Relaxed structures from a DFT study of an adlayer of PF3 on Ni/Si-terminated NiSi(010) (axes b < a < c)

They can include metastable forms and reference structures, such as a clean host or a free molecule. Learned potentials proposed many of the starting structures, and made any amorphous part.

A slab (F15Ni40P5Si40), relaxed in rev-vdW-DF2 with the first 32 atoms held:
100
Lattice="11.2008 0 0 -5.6004 10.3126 0 0 0 22.5" pbc="T T F"
Ni 1.742 0.04 6
Ni 7.342 0.04 6
Si -0.473 0.931 6
Si 5.128 0.931 6
Ni 1.058 2.618 6
Ni 6.659 2.618 6
Si 3.273 3.509 6
Si 8.873 3.509 6
Ni 1.742 5.196 6
Ni 7.343 5.196 6
Si -0.473 6.087 6
Si 5.128 6.087 6
Ni 1.058 7.774 6
Ni 6.659 7.774 6
Si -2.328 8.666 6
Si 3.273 8.666 6
Si 2.328 1.647 7.682
Si 7.928 1.647 7.682
Ni -1.058 2.538 7.682
Ni 4.542 2.538 7.682
Si 0.473 4.225 7.682
Si 6.073 4.225 7.682
Ni -1.742 5.117 7.682
Ni 3.858 5.117 7.682
Si -3.273 6.803 7.682
Si 2.328 6.803 7.682
Ni -1.058 7.695 7.682
Ni 4.542 7.695 7.682
Si 0.473 9.382 7.682
Si 6.073 9.382 7.682
Ni -1.742 10.273 7.682
Ni 3.858 10.273 7.682
Si -0.357 6.072 9.249
Si 5.136 0.951 9.338
Si 3.293 3.52 9.348
Si 8.81 3.477 9.301
Ni 6.601 7.788 9.327
Si -2.409 8.71 9.278
Ni 1.704 0.069 9.404
Ni 7.359 0.067 9.371
Si -0.471 0.928 9.352
Ni 1.072 2.641 9.402
Ni 6.652 2.617 9.359
Ni 1.79 5.19 9.356
Ni 7.293 5.209 9.365
Si 5.075 6.078 9.395
Ni 1.118 7.796 9.375
Si 3.296 8.678 9.373
Ni -1.047 7.707 10.744
Ni -1.744 5.146 10.758
Ni -1.061 2.553 10.941
Ni 4.513 2.552 11.024
Si -3.247 6.881 10.969
Si 0.48 9.412 11.035
Ni -1.715 10.304 10.986
Si 7.94 1.642 11.116
Si 2.3 1.681 11.114
Si 6.116 4.163 11.068
Si 0.428 4.255 11.062
Si 2.251 6.652 11.118
Ni 4.495 7.645 11.131
Si 6.104 9.23 11.128
Ni 3.868 10.274 11.107
Ni 3.889 5.072 11.214
Si -0.171 0.985 12.445
Ni 7.562 5.263 12.489
Ni 0.854 7.733 12.499
Si 2.977 8.631 12.492
Ni -3.757 10.27 12.536
Si 5.205 0.963 12.596
Si -0.792 6.06 12.637
Si 5.431 6.051 12.588
Si -2.117 8.554 12.584
Ni 6.782 2.713 12.678
Si 2.845 3.479 12.667
Si 9.006 3.557 12.672
Ni 7.261 0.072 12.866
Ni 1.455 5.245 12.886
Ni 6.884 7.763 12.858
Ni 0.062 3.087 13.187
P 3.994 2.132 14.194
F 2.684 0.992 14.334
F 5.446 3.231 14.263
P 2.035 5.873 14.825
P 6.563 8.168 14.913
P 7.235 0.066 14.991
F 3.344 6.76 15.008
P -0.162 2.816 15.251
F 5.463 9.218 15.351
F 0.349 9.682 15.599
F 9.909 1.824 15.731
F 1.056 6.74 15.706
F 7.15 1.405 15.817
F 4.007 2.213 15.776
F -3.433 8.733 15.757
F 2.403 4.794 15.923
F 6.151 7.002 15.893
F 2.712 9.629 15.866
F -0.604 4.073 16.099
F 0.985 2.295 16.189

A slab (F15Ni40P5Si40), relaxed in rev-vdW-DF2 with the first 32 atoms held:
100
Lattice="11.2008 0 0 -5.6004 10.3126 0 0 0 22.5" pbc="T T F"
Ni 1.742 0.04 6
Ni 7.342 0.04 6
Si -0.473 0.931 6
Si 5.128 0.931 6
Ni 1.058 2.618 6
Ni 6.659 2.618 6
Si 3.273 3.509 6
Si 8.873 3.509 6
Ni 1.742 5.196 6
Ni 7.343 5.196 6
Si -0.473 6.087 6
Si 5.128 6.087 6
Ni 1.058 7.774 6
Ni 6.659 7.774 6
Si -2.328 8.666 6
Si 3.273 8.666 6
Si 2.328 1.647 7.682
Si 7.928 1.647 7.682
Ni -1.058 2.538 7.682
Ni 4.542 2.538 7.682
Si 0.473 4.225 7.682
Si 6.073 4.225 7.682
Ni -1.742 5.117 7.682
Ni 3.858 5.117 7.682
Si -3.273 6.803 7.682
Si 2.328 6.803 7.682
Ni -1.058 7.695 7.682
Ni 4.542 7.695 7.682
Si 0.473 9.382 7.682
Si 6.073 9.382 7.682
Ni -1.742 10.273 7.682
Ni 3.858 10.273 7.682
Si -0.357 6.072 9.249
Si 5.135 0.951 9.338
Si 3.293 3.52 9.348
Si 8.81 3.477 9.302
Ni 6.602 7.788 9.327
Si -2.409 8.71 9.278
Ni 1.704 0.069 9.403
Ni 7.358 0.067 9.371
Si -0.471 0.928 9.353
Ni 1.072 2.641 9.403
Ni 6.652 2.617 9.359
Ni 1.79 5.19 9.356
Ni 7.293 5.208 9.365
Si 5.075 6.078 9.395
Ni 1.118 7.796 9.375
Si 3.296 8.679 9.373
Ni -1.047 7.707 10.745
Ni -1.743 5.146 10.759
Ni -1.061 2.553 10.942
Ni 4.512 2.552 11.025
Si -3.247 6.881 10.969
Si 0.48 9.412 11.035
Ni -1.716 10.303 10.986
Si 7.94 1.641 11.116
Si 2.3 1.681 11.114
Si 6.115 4.163 11.068
Si 0.429 4.255 11.062
Si 2.252 6.652 11.117
Ni 4.495 7.646 11.13
Si 6.104 9.231 11.128
Ni 3.869 10.275 11.108
Ni 3.888 5.072 11.214
Si -0.171 0.986 12.446
Ni 7.561 5.263 12.488
Ni 0.855 7.733 12.499
Si 2.978 8.631 12.492
Ni -3.758 10.27 12.538
Si 5.205 0.963 12.595
Si -0.79 6.06 12.636
Si 5.431 6.052 12.587
Si -2.118 8.554 12.584
Ni 6.782 2.713 12.677
Si 2.843 3.478 12.666
Si 9.005 3.557 12.672
Ni 7.261 0.072 12.866
Ni 1.457 5.245 12.885
Ni 6.883 7.762 12.858
Ni 0.062 3.089 13.188
P 3.995 2.132 14.194
F 2.686 0.991 14.337
F 5.449 3.23 14.263
P 2.037 5.875 14.823
P 6.562 8.167 14.913
P 7.236 0.064 14.991
F 3.344 6.763 15.006
P -0.163 2.819 15.252
F 5.459 9.215 15.351
F 0.35 9.68 15.599
F 9.906 1.829 15.733
F 1.057 6.74 15.704
F 7.151 1.402 15.818
F 4.007 2.216 15.776
F -3.436 8.732 15.759
F 2.406 4.796 15.921
F 6.15 6.998 15.892
F 2.713 9.627 15.865
F -0.603 4.077 16.101
F 0.984 2.296 16.19

A slab (F18Ni40P6Si40), relaxed in rev-vdW-DF2 with the first 32 atoms held:
104
Lattice="11.2008 0 0 -5.6004 10.3126 0 0 0 22.5" pbc="T T F"
Ni 1.742 0.04 6
Ni 7.342 0.04 6
Si -0.473 0.931 6
Si 5.128 0.931 6
Ni 1.058 2.618 6
Ni 6.659 2.618 6
Si 3.273 3.509 6
Si 8.873 3.509 6
Ni 1.742 5.196 6
Ni 7.343 5.196 6
Si -0.473 6.087 6
Si 5.128 6.087 6
Ni 1.058 7.774 6
Ni 6.659 7.774 6
Si -2.328 8.666 6
Si 3.273 8.666 6
Si 2.328 1.647 7.682
Si 7.928 1.647 7.682
Ni -1.058 2.538 7.682
Ni 4.542 2.538 7.682
Si 0.473 4.225 7.682
Si 6.073 4.225 7.682
Ni -1.742 5.117 7.682
Ni 3.858 5.117 7.682
Si -3.273 6.803 7.682
Si 2.328 6.803 7.682
Ni -1.058 7.695 7.682
Ni 4.542 7.695 7.682
Si 0.473 9.382 7.682
Si 6.073 9.382 7.682
Ni -1.742 10.273 7.682
Ni 3.858 10.273 7.682
Si -0.433 0.949 9.309
Ni 6.63 2.611 9.324
Si 3.272 3.51 9.348
Si 8.843 3.533 9.329
Si -0.442 6.095 9.325
Ni 6.646 7.777 9.335
Si 3.247 8.662 9.334
Ni 1.756 0.056 9.395
Ni 7.32 0.056 9.361
Si 5.102 0.907 9.375
Ni 1.08 2.645 9.362
Ni 1.758 5.195 9.372
Ni 7.33 5.221 9.391
Si 5.113 6.065 9.367
Ni 1.064 7.787 9.353
Si -2.327 8.687 9.352
Ni 9.417 0.002 10.932
Ni -1.044 2.56 10.944
Si 7.899 1.67 11.039
Ni 4.502 2.504 11.03
Si 6.073 4.136 11.026
Ni -1.701 5.165 10.993
Ni -1.053 7.697 11.005
Ni 4.54 7.655 11.015
Si 6.064 9.317 11.012
Si 2.291 1.66 11.12
Si 0.512 4.219 11.088
Ni 3.846 5.056 11.133
Si 2.309 6.731 11.062
Si -3.266 6.886 11.064
Si 0.506 9.379 11.087
Ni -1.711 10.257 11.144
Si -0.423 0.881 12.473
Si 8.887 3.546 12.54
Ni 7.387 5.232 12.467
Si 5.297 6.023 12.547
Si 3.22 8.7 12.479
Ni 1.672 0.035 12.563
Si 5.284 0.945 12.635
Si -0.38 6.077 12.616
Ni 1.137 7.819 12.598
Ni 6.772 2.697 12.662
Si 3.109 3.412 12.71
Si -2.42 8.625 12.684
Ni 7.419 0.11 12.832
Ni 0.883 2.67 12.819
Ni 6.574 7.848 12.787
Ni 1.729 5.212 12.867
P 4.162 2.09 14.329
F 5.672 3.172 14.326
P -1.426 7.251 14.331
F 0.128 8.286 14.321
F 2.884 0.996 14.567
F -2.73 6.218 14.587
P 2.356 5.811 14.813
P 0.369 2.755 14.899
P 6.253 8.136 14.87
P 7.552 0.389 14.957
F 3.105 7.195 15.018
F 5.099 9.105 15.331
F -0.746 3.779 15.371
F 8.208 1.713 15.513
F -0.19 1.476 15.636
F 3.408 4.961 15.627
F 6.186 0.478 15.742
F -3.793 8.773 15.737
F 5.915 6.924 15.818
F 4.208 2.308 15.895
F 1.274 5.996 15.942
F -1.302 7.422 15.903
F 2.642 9.681 15.93
F 1.457 3.129 15.98

A slab (F18Ni40P6Si40), relaxed in rev-vdW-DF2 with the first 32 atoms held:
104
Lattice="11.2008 0 0 -5.6004 10.3126 0 0 0 22.5" pbc="T T F"
Ni 1.742 0.04 6
Ni 7.342 0.04 6
Si -0.473 0.931 6
Si 5.128 0.931 6
Ni 1.058 2.618 6
Ni 6.659 2.618 6
Si 3.273 3.509 6
Si 8.873 3.509 6
Ni 1.742 5.196 6
Ni 7.343 5.196 6
Si -0.473 6.087 6
Si 5.128 6.087 6
Ni 1.058 7.774 6
Ni 6.659 7.774 6
Si -2.328 8.666 6
Si 3.273 8.666 6
Si 2.328 1.647 7.682
Si 7.928 1.647 7.682
Ni -1.058 2.538 7.682
Ni 4.542 2.538 7.682
Si 0.473 4.225 7.682
Si 6.073 4.225 7.682
Ni -1.742 5.117 7.682
Ni 3.858 5.117 7.682
Si -3.273 6.803 7.682
Si 2.328 6.803 7.682
Ni -1.058 7.695 7.682
Ni 4.542 7.695 7.682
Si 0.473 9.382 7.682
Si 6.073 9.382 7.682
Ni -1.742 10.273 7.682
Ni 3.858 10.273 7.682
Si -0.462 0.932 9.347
Si 5.152 0.952 9.325
Si 3.294 3.527 9.342
Si 8.82 3.52 9.304
Ni 1.769 5.19 9.348
Ni 7.304 5.223 9.346
Si -0.412 6.055 9.3
Si -2.398 8.675 9.296
Ni 1.719 0.056 9.382
Ni 7.359 0.066 9.364
Ni 1.073 2.643 9.396
Ni 6.665 2.633 9.373
Si 5.09 6.078 9.39
Ni 1.091 7.78 9.369
Ni 6.616 7.779 9.358
Si 3.279 8.683 9.358
Ni -1.063 7.681 10.817
Ni -1.065 2.58 10.925
Ni -1.791 5.144 10.911
Ni 4.545 2.553 11.002
Si 0.478 9.384 11.032
Ni -1.714 10.281 10.952
Si 7.938 1.614 11.097
Si 2.341 1.677 11.066
Si 0.463 4.24 11.068
Si 6.122 4.223 11.089
Si 2.261 6.67 11.089
Si -3.303 6.828 11.075
Ni 4.5 7.682 11.084
Si 6.108 9.265 11.112
Ni 3.898 10.296 11.108
Ni 3.881 5.08 11.18
Si -0.117 1.097 12.401
Ni 0.912 7.731 12.515
Si 3.013 8.647 12.484
Ni -3.75 10.302 12.513
Si 5.189 0.921 12.57
Ni 6.738 2.674 12.612
Si 2.901 3.451 12.62
Si 8.911 3.509 12.632
Si 5.336 6.115 12.576
Si -2.159 8.581 12.597
Si -0.645 6.032 12.672
Ni 7.467 5.249 12.817
Ni 7.256 0.057 12.857
Ni 1.553 5.22 12.865
Ni 6.81 7.814 12.915
Ni -0.084 3.208 13.241
P 3.992 2.09 14.173
F 2.644 0.996 14.287
F 5.455 3.152 14.266
P 2.117 5.813 14.817
P 6.376 8.618 14.858
P 7.551 5.186 14.957
F 3.389 6.741 15.019
F 5.447 9.904 14.965
P 1.625 10.296 14.98
P -0.169 2.877 15.311
F 0.372 9.52 15.559
F 8.072 3.901 15.709
F 6.194 5.315 15.741
F 1.109 6.623 15.717
F -3.608 9.124 15.715
F 4.002 2.135 15.757
F -2.809 6.253 15.768
F 2.736 9.56 15.827
F 7.084 1.278 15.864
F 9.903 1.932 15.869
F 2.528 4.722 15.888
F 5.648 7.824 16.009
F 1.037 2.248 16.097
F -0.416 4.121 16.25

A slab (F18Ni40P6Si40), relaxed in rev-vdW-DF2 with the first 32 atoms held:
104
Lattice="11.2008 0 0 -5.6004 10.3126 0 0 0 22.5" pbc="T T F"
Ni 1.742 0.04 6
Ni 7.342 0.04 6
Si -0.473 0.931 6
Si 5.128 0.931 6
Ni 1.058 2.618 6
Ni 6.659 2.618 6
Si 3.273 3.509 6
Si 8.873 3.509 6
Ni 1.742 5.196 6
Ni 7.343 5.196 6
Si -0.473 6.087 6
Si 5.128 6.087 6
Ni 1.058 7.774 6
Ni 6.659 7.774 6
Si -2.328 8.666 6
Si 3.273 8.666 6
Si 2.328 1.647 7.682
Si 7.928 1.647 7.682
Ni -1.058 2.538 7.682
Ni 4.542 2.538 7.682
Si 0.473 4.225 7.682
Si 6.073 4.225 7.682
Ni -1.742 5.117 7.682
Ni 3.858 5.117 7.682
Si -3.273 6.803 7.682
Si 2.328 6.803 7.682
Ni -1.058 7.695 7.682
Ni 4.542 7.695 7.682
Si 0.473 9.382 7.682
Si 6.073 9.382 7.682
Ni -1.742 10.273 7.682
Ni 3.858 10.273 7.682
Si -0.461 0.931 9.345
Si 5.152 0.953 9.326
Si 3.295 3.529 9.343
Si 8.821 3.519 9.303
Ni 1.769 5.19 9.35
Ni 7.304 5.222 9.347
Si -0.411 6.054 9.299
Si -2.401 8.677 9.292
Ni 1.718 0.058 9.384
Ni 7.359 0.066 9.364
Ni 1.073 2.643 9.396
Ni 6.665 2.633 9.373
Si 5.089 6.076 9.391
Ni 1.093 7.78 9.369
Ni 6.615 7.779 9.356
Si 3.279 8.681 9.358
Ni -1.062 7.686 10.806
Ni -1.063 2.578 10.923
Ni -1.791 5.144 10.909
Ni 4.544 2.555 11.004
Si 0.478 9.388 11.028
Ni -1.713 10.283 10.952
Si 7.94 1.615 11.096
Si 2.341 1.68 11.068
Si 0.458 4.243 11.07
Si 6.127 4.222 11.092
Si 2.26 6.668 11.093
Si -3.302 6.829 11.072
Ni 4.499 7.677 11.086
Si 6.107 9.259 11.112
Ni 3.897 10.292 11.104
Ni 3.884 5.079 11.186
Si -0.121 1.083 12.398
Ni 0.91 7.737 12.511
Si 3.012 8.647 12.484
Ni -3.747 10.297 12.509
Si 5.19 0.924 12.57
Ni 6.744 2.675 12.614
Si 2.891 3.456 12.625
Si 8.924 3.504 12.634
Si 5.345 6.111 12.578
Si -2.153 8.577 12.597
Si -0.66 6.052 12.667
Ni 7.484 5.249 12.82
Ni 7.257 0.058 12.855
Ni 1.537 5.225 12.871
Ni 6.815 7.812 12.916
Ni -0.062 3.186 13.236
P 3.991 2.093 14.171
F 2.648 0.996 14.285
F 5.454 3.157 14.262
P 2.109 5.818 14.821
P 6.379 8.616 14.858
P 7.56 5.184 14.961
F 3.385 6.742 15.015
F 5.445 9.899 14.963
P 1.627 10.301 14.979
P -0.156 2.865 15.307
F 0.374 9.527 15.559
F 8.081 3.899 15.713
F 6.202 5.311 15.743
F 1.109 6.634 15.725
F -3.607 9.126 15.716
F 4.003 2.138 15.755
F -2.802 6.253 15.772
F 2.738 9.566 15.827
F 7.088 1.286 15.86
F 9.909 1.928 15.865
F 2.523 4.727 15.891
F 5.653 7.819 16.008
F 1.043 2.24 16.105
F -0.408 4.117 16.236

A slab (F18Ni40P6Si40), relaxed in rev-vdW-DF2 with the first 32 atoms held:
104
Lattice="11.2008 0 0 -5.6004 10.3126 0 0 0 22.5" pbc="T T F"
Ni 1.742 0.04 6
Ni 7.342 0.04 6
Si -0.473 0.931 6
Si 5.128 0.931 6
Ni 1.058 2.618 6
Ni 6.659 2.618 6
Si 3.273 3.509 6
Si 8.873 3.509 6
Ni 1.742 5.196 6
Ni 7.343 5.196 6
Si -0.473 6.087 6
Si 5.128 6.087 6
Ni 1.058 7.774 6
Ni 6.659 7.774 6
Si -2.328 8.666 6
Si 3.273 8.666 6
Si 2.328 1.647 7.682
Si 7.928 1.647 7.682
Ni -1.058 2.538 7.682
Ni 4.542 2.538 7.682
Si 0.473 4.225 7.682
Si 6.073 4.225 7.682
Ni -1.742 5.117 7.682
Ni 3.858 5.117 7.682
Si -3.273 6.803 7.682
Si 2.328 6.803 7.682
Ni -1.058 7.695 7.682
Ni 4.542 7.695 7.682
Si 0.473 9.382 7.682
Si 6.073 9.382 7.682
Ni -1.742 10.273 7.682
Ni 3.858 10.273 7.682
Si -0.446 0.946 9.324
Ni 6.637 2.613 9.329
Si 3.276 3.503 9.349
Si 8.843 3.523 9.332
Si -0.43 6.096 9.314
Ni 6.64 7.779 9.328
Si -2.344 8.694 9.341
Si 3.262 8.673 9.338
Ni 1.74 0.066 9.391
Ni 7.332 0.061 9.357
Si 5.107 0.923 9.36
Ni 1.071 2.646 9.369
Ni 1.766 5.18 9.354
Ni 7.328 5.219 9.412
Si 5.113 6.064 9.365
Ni 1.078 7.789 9.393
Ni 4.498 2.505 11.034
Ni -1.049 2.564 10.967
Si 6.088 4.113 11.044
Ni -1.711 5.172 10.965
Si 2.338 6.67 11.04
Ni -1.065 7.715 10.972
Ni 4.549 7.659 11.023
Si 6.103 9.29 11.041
Ni 3.832 10.308 10.99
Si 7.888 1.637 11.062
Si 2.282 1.683 11.123
Si 0.494 4.244 11.091
Ni 3.881 5.045 11.143
Si -3.255 6.917 11.058
Si 0.46 9.419 11.056
Ni -1.74 10.285 11.086
Ni 7.428 5.246 12.449
Ni 1.064 7.78 12.447
Si 3.107 8.667 12.403
Si -0.356 0.904 12.455
Si 8.862 3.541 12.533
Si 5.357 6.053 12.514
Ni 1.726 0.026 12.562
Si 5.226 0.928 12.65
Si -0.462 6.134 12.606
Ni 6.766 2.663 12.683
Si 3.1 3.451 12.707
Si -2.328 8.6 12.72
Ni 7.314 0.051 12.85
Ni 0.879 2.713 12.838
Ni 6.648 7.848 12.812
Ni 1.687 5.236 12.867
P 4.146 2.125 14.318
F 5.661 3.17 14.337
F 2.839 1.054 14.528
P -1.432 7.088 14.537
F 3.496 7.097 14.652
P 2.501 5.852 14.753
P 6.164 8.391 14.823
P 0.37 2.746 14.926
P 7.533 0.189 14.959
F 4.872 9.295 15.021
F -0.629 8.278 15.24
F -1.031 3.348 15.337
F -2.784 6.99 15.389
F 3.527 4.932 15.527
F -0.773 5.976 15.514
F 8.623 1.131 15.599
F 0.267 1.408 15.745
F -4.052 9.269 15.678
F 6.299 0.691 15.803
F 2.216 9.21 15.813
F 4.16 2.324 15.889
F 5.831 7.315 15.924
F 1.258 3.529 15.975
F 1.704 6.368 15.998

A slab (F21Ni40P7Si40), relaxed in rev-vdW-DF2 with the first 32 atoms held:
108
Lattice="11.2008 0 0 -5.6004 10.3126 0 0 0 22.5" pbc="T T F"
Ni 1.742 0.04 6
Ni 7.342 0.04 6
Si -0.473 0.931 6
Si 5.128 0.931 6
Ni 1.058 2.618 6
Ni 6.659 2.618 6
Si 3.273 3.509 6
Si 8.873 3.509 6
Ni 1.742 5.196 6
Ni 7.343 5.196 6
Si -0.473 6.087 6
Si 5.128 6.087 6
Ni 1.058 7.774 6
Ni 6.659 7.774 6
Si -2.328 8.666 6
Si 3.273 8.666 6
Si 2.328 1.647 7.682
Si 7.928 1.647 7.682
Ni -1.058 2.538 7.682
Ni 4.542 2.538 7.682
Si 0.473 4.225 7.682
Si 6.073 4.225 7.682
Ni -1.742 5.117 7.682
Ni 3.858 5.117 7.682
Si -3.273 6.803 7.682
Si 2.328 6.803 7.682
Ni -1.058 7.695 7.682
Ni 4.542 7.695 7.682
Si 0.473 9.382 7.682
Si 6.073 9.382 7.682
Ni -1.742 10.273 7.682
Ni 3.858 10.273 7.682
Ni 7.34 0.052 9.348
Si -0.436 0.947 9.316
Si 5.132 0.939 9.338
Ni 6.649 2.636 9.345
Si 8.842 3.546 9.321
Ni 1.752 5.182 9.349
Si -0.466 6.084 9.34
Si -2.36 8.666 9.337
Si 3.263 8.659 9.334
Ni 1.742 0.06 9.389
Ni 1.075 2.654 9.363
Si 3.287 3.523 9.354
Ni 7.333 5.229 9.379
Si 5.123 6.062 9.37
Ni 1.072 7.771 9.38
Ni 6.649 7.767 9.366
Ni -1.05 2.584 10.942
Si 7.904 1.619 11.033
Ni 4.533 2.534 11.023
Ni -1.765 5.154 11.041
Si 2.333 6.655 11.037
Ni -1.079 7.691 10.97
Ni 4.561 7.664 11.037
Si 0.453 9.391 11.032
Ni -1.749 10.295 11.011
Ni 3.842 10.296 10.975
Si 2.309 1.707 11.092
Si 6.16 4.182 11.106
Si 0.482 4.27 11.088
Si 6.115 9.285 11.056
Ni 3.914 5.06 11.162
Si -3.298 6.822 11.156
Si -0.35 0.933 12.402
Ni 1.073 7.761 12.443
Si 3.098 8.67 12.39
Ni 1.734 0.06 12.548
Si 8.83 3.49 12.535
Si 5.357 6.092 12.537
Si 5.205 0.887 12.593
Ni 6.747 2.615 12.623
Si -2.315 8.672 12.641
Si 3.115 3.453 12.691
Si -0.493 6.133 12.653
Ni 7.317 0.058 12.808
Ni 0.896 2.719 12.801
Ni 1.67 5.228 12.867
Ni 7.429 5.228 12.941
Ni 6.698 7.854 12.896
P 4.096 2.04 14.272
F 5.657 3.004 14.317
F 2.764 1 14.46
P -1.247 7.539 14.534
F 3.438 7.054 14.743
F 0.152 8.333 14.677
F 4.738 9.457 14.733
P 2.429 5.821 14.767
P 6.077 8.593 14.812
P 7.544 0.239 14.925
P 0.391 2.807 14.881
P 7.264 5.057 15.111
F -0.802 3.757 15.295
F 8.548 1.3 15.508
F 3.38 4.853 15.562
F -0.927 6.42 15.641
F -1.997 8.442 15.634
F -0.075 1.527 15.665
F 5.815 5.097 15.708
F -4.282 9.595 15.668
F 6.275 0.652 15.767
F 4.116 2.21 15.845
F 2.359 9.334 15.834
F 7.793 3.799 15.888
F 1.421 3.295 15.973
F 1.58 6.299 15.995
F 5.624 7.69 16.02
F 7.843 6.159 16.08

A slab (F21Ni40P7Si40), relaxed in rev-vdW-DF2 with the first 32 atoms held:
108
Lattice="11.2008 0 0 -5.6004 10.3126 0 0 0 22.5" pbc="T T F"
Ni 1.742 0.04 6
Ni 7.342 0.04 6
Si -0.473 0.931 6
Si 5.128 0.931 6
Ni 1.058 2.618 6
Ni 6.659 2.618 6
Si 3.273 3.509 6
Si 8.873 3.509 6
Ni 1.742 5.196 6
Ni 7.343 5.196 6
Si -0.473 6.087 6
Si 5.128 6.087 6
Ni 1.058 7.774 6
Ni 6.659 7.774 6
Si -2.328 8.666 6
Si 3.273 8.666 6
Si 2.328 1.647 7.682
Si 7.928 1.647 7.682
Ni -1.058 2.538 7.682
Ni 4.542 2.538 7.682
Si 0.473 4.225 7.682
Si 6.073 4.225 7.682
Ni -1.742 5.117 7.682
Ni 3.858 5.117 7.682
Si -3.273 6.803 7.682
Si 2.328 6.803 7.682
Ni -1.058 7.695 7.682
Ni 4.542 7.695 7.682
Si 0.473 9.382 7.682
Si 6.073 9.382 7.682
Ni -1.742 10.273 7.682
Ni 3.858 10.273 7.682
Si -0.447 0.938 9.328
Si 5.151 0.935 9.327
Si 3.233 3.515 9.308
Si 8.882 3.539 9.346
Ni 1.718 5.218 9.342
Si 5.183 6.096 9.292
Ni 1.028 7.764 9.336
Si -2.335 8.656 9.347
Si 3.24 8.675 9.335
Ni 1.745 0.047 9.376
Ni 7.331 0.059 9.412
Ni 1.055 2.636 9.358
Ni 6.673 2.652 9.366
Ni 7.362 5.209 9.371
Si -0.507 6.073 9.385
Ni 6.686 7.789 9.365
Ni 3.847 5.147 10.898
Ni 4.568 7.669 10.931
Ni -1.064 2.564 11.002
Ni 4.566 2.572 10.954
Ni -1.768 10.265 11.025
Ni 3.892 10.308 10.992
Si 2.325 1.617 11.051
Si 7.923 1.718 11.088
Si 0.537 4.231 11.086
Si 6.117 4.248 11.085
Si 2.272 6.776 11.069
Ni -1.105 7.652 11.08
Si 0.491 9.226 11.067
Si 6.101 9.339 11.097
Ni -1.718 5.095 11.167
Si -3.387 6.705 11.15
Si 5.328 0.917 12.365
Ni 7.385 0.027 12.473
Si 3.299 3.542 12.52
Si -2.545 8.637 12.486
Si 3.279 8.638 12.486
Si -0.36 0.945 12.553
Ni 1.168 2.675 12.595
Si 5.06 5.999 12.608
Si -0.283 6.08 12.611
Si 8.709 3.458 12.681
Ni 1.714 0.052 12.869
Ni 6.479 2.74 12.855
Ni 1.869 5.238 12.883
Ni 7.274 5.227 12.917
Ni 1.179 7.789 12.883
Ni 6.502 7.77 12.869
P 9.751 2.063 14.25
F 0.059 3.121 14.262
F 8.423 1.022 14.446
P 2.285 0.617 14.842
P -3.081 5.784 14.806
P 5.682 8.162 14.844
P 0.693 8.531 14.819
F -0.414 9.664 14.802
F 3.361 1.775 14.927
P 6.198 2.812 14.987
F -2.339 7.187 14.965
P 1.908 5.19 15.063
F 4.605 9.31 15.073
F -1.908 4.934 15.426
F 4.875 6.992 15.525
F 5.194 3.891 15.554
F 1.781 9.257 15.687
F 1.22 1.216 15.834
F 9.88 2.125 15.827
F 0.542 5.137 15.828
F 5.757 1.596 15.882
F 7.431 3.204 15.898
F 2.619 4.049 15.876
F 2.507 6.418 15.858
F -2.619 9.978 15.882
F 0.048 7.701 15.994
F 7.245 5.888 16.113
F 6.556 8.522 16.108

A slab (F21Ni40P7Si40), relaxed in rev-vdW-DF2 with the first 32 atoms held:
108
Lattice="11.2008 0 0 -5.6004 10.3126 0 0 0 22.5" pbc="T T F"
Ni 1.742 0.04 6
Ni 7.342 0.04 6
Si -0.473 0.931 6
Si 5.128 0.931 6
Ni 1.058 2.618 6
Ni 6.659 2.618 6
Si 3.273 3.509 6
Si 8.873 3.509 6
Ni 1.742 5.196 6
Ni 7.343 5.196 6
Si -0.473 6.087 6
Si 5.128 6.087 6
Ni 1.058 7.774 6
Ni 6.659 7.774 6
Si -2.328 8.666 6
Si 3.273 8.666 6
Si 2.328 1.647 7.682
Si 7.928 1.647 7.682
Ni -1.058 2.538 7.682
Ni 4.542 2.538 7.682
Si 0.473 4.225 7.682
Si 6.073 4.225 7.682
Ni -1.742 5.117 7.682
Ni 3.858 5.117 7.682
Si -3.273 6.803 7.682
Si 2.328 6.803 7.682
Ni -1.058 7.695 7.682
Ni 4.542 7.695 7.682
Si 0.473 9.382 7.682
Si 6.073 9.382 7.682
Ni -1.742 10.273 7.682
Ni 3.858 10.273 7.682
Ni 7.339 0.052 9.348
Si -0.436 0.947 9.315
Si 5.132 0.939 9.338
Ni 6.649 2.636 9.344
Si 8.842 3.546 9.321
Ni 1.752 5.182 9.349
Si -0.466 6.084 9.34
Si -2.359 8.665 9.337
Si 3.263 8.659 9.334
Ni 1.742 0.06 9.389
Ni 1.075 2.654 9.363
Si 3.288 3.523 9.354
Ni 7.333 5.228 9.379
Si 5.123 6.062 9.37
Ni 1.072 7.771 9.379
Ni 6.649 7.767 9.366
Ni -1.05 2.584 10.942
Si 7.904 1.619 11.033
Ni 4.533 2.533 11.023
Ni -1.765 5.153 11.041
Si 2.333 6.655 11.037
Ni -1.079 7.691 10.971
Ni 4.561 7.663 11.037
Si 0.453 9.391 11.032
Ni -1.748 10.295 11.011
Ni 3.842 10.296 10.975
Si 2.309 1.707 11.091
Si 6.16 4.182 11.106
Si 0.481 4.27 11.088
Si 6.115 9.284 11.056
Ni 3.914 5.059 11.162
Si -3.298 6.821 11.156
Si -0.349 0.932 12.401
Ni 1.073 7.761 12.443
Si 3.098 8.67 12.389
Ni 1.734 0.059 12.547
Si 8.83 3.49 12.535
Si 5.356 6.091 12.538
Si 5.206 0.887 12.594
Ni 6.747 2.615 12.624
Si -2.314 8.672 12.641
Si 3.115 3.453 12.691
Si -0.494 6.133 12.653
Ni 7.318 0.058 12.808
Ni 0.896 2.719 12.801
Ni 1.67 5.228 12.866
Ni 7.429 5.228 12.94
Ni 6.698 7.854 12.896
P 4.096 2.039 14.272
F 5.658 3.003 14.318
F 2.764 1 14.46
P -1.246 7.54 14.534
F 3.431 7.057 14.745
F 0.155 8.331 14.676
F 4.738 9.459 14.732
P 2.428 5.82 14.768
P 6.076 8.593 14.811
P 7.544 0.241 14.925
P 0.393 2.806 14.881
P 7.266 5.06 15.111
F -0.798 3.759 15.296
F 8.547 1.304 15.506
F 3.382 4.855 15.562
F -0.93 6.421 15.641
F -1.993 8.447 15.634
F -0.075 1.527 15.665
F 5.817 5.096 15.707
F -4.282 9.593 15.669
F 6.276 0.654 15.767
F 4.116 2.21 15.845
F 2.361 9.338 15.836
F 7.798 3.805 15.89
F 1.426 3.292 15.971
F 1.576 6.293 15.995
F 5.62 7.69 16.019
F 7.841 6.166 16.078
